Computed properties of CsBaF3 (R3c)

This crystal was modelled from FrPbF3 (R3c; itself a constructed crystal) by replacing Pb by Ba, then replacing Fr by Cs.

Method
We optimised the atoms and lattice with plane-wave HSE06 in our DFT code, keeping the symmetry. For comparison we relaxed it with r2SCAN (our DFT code), the hybrid PBE0+SOC (our DFT code) and the machine-learned potential PET-MAD-S 1.6.

Computing times, on virtual CPUs of a shared AMD EPYC server
Method | k-points | One run
HSE06 (our DFT code) | 5×5×5 | 67 s on 4 CPUs
r2SCAN (our DFT code) | 5×5×5 | 58 s on 1 CPU
LAK (VASP) | 5×5×5 | not given
TASK (VASP) | 5×5×5 | not given
PBE0+SOC (our DFT code) | 3×3×3 | 1.9 min on 6 CPUs
HSE06+BSE (VASP) | 3×3×3 | not given
PET-MAD-S 1.6 | n/a | under 1 s on 1 CPU
One run is the wall time to compute the 10-atom cell from scratch, at fixed geometry with those k-points, plus any analysis of its bands, orbitals and charges, which differs between methods. Semilocal runs correct the energies, forces and stresses of PBE0+SOC (our DFT code) for a coarse k-mesh, and a single run's time leaves them out. The time of a method with +BSE in its name includes its semilocal bands and screening, but not the run whose gap it borrows.

PBE0 is a global hybrid on PBE. PBE0 typically makes a semiconductor's gap 0.5 eV too wide.

Structure
{"space_group": "R3c (No. 161, hexagonal axes)", "abc_angstrom": [7.093, 7.093, 17.406], "angles": [90, 90, 120], "sites": [["F", "18b", 0.316, 0.24, 0.1547], ["Ba", "6a", 0, 0, 0.2479], ["Cs", "6a", 0, 0, 0.0136]]}

Cs has 6 F at 3.00 to 3.18 Å; Ba has 6 F at 2.57 to 2.60 Å.

Stability
At 0 K, HSE06 finds no imaginary vibration at the zone centre, though PET-MAD-S 1.6 finds a vibration that is very soft or unstable.

Properties
Property | HSE06 | r2SCAN | PBE0+SOC | PET-MAD-S 1.6
Band gap (eV) | 7.60 | 6.46 | 8.25 | n/a
Formation energy (eV/atom) | −3.467 | −3.595 | n/a | −3.631
Volume per atom (Å³) | 25.28 | 24.90 | 25.27 | 24.91
Bulk modulus (GPa) | n/a | n/a | 30 | 30
Harmonic-mean electron mass (m_e) | n/a | 0.492 | n/a | n/a
Shear modulus (GPa) | n/a | n/a | 12 | 6
Debye temperature from elasticity (K) | n/a | n/a | 187 | 136
Highest TO phonon at Γ (cm⁻¹) | 369 | 377 | 369 | 373

In HSE06 the gap is direct. Excitons were added by the Bethe-Salpeter equation (HSE06+BSE, in VASP), on PBEsol bands moved rigidly to the gap of HSE06. The equation's k-mesh and limited bands can put its refractive index 5% off, or 10% near the absorption edge. HSE06's gap is often 1 to 3 eV too narrow in a wide-gap crystal, and about 1 eV in a thin film, which puts the excitons too low by as much, and an index up to 15% too high. In HSE06+BSE, the mean refractive index at 589 nm is 1.58.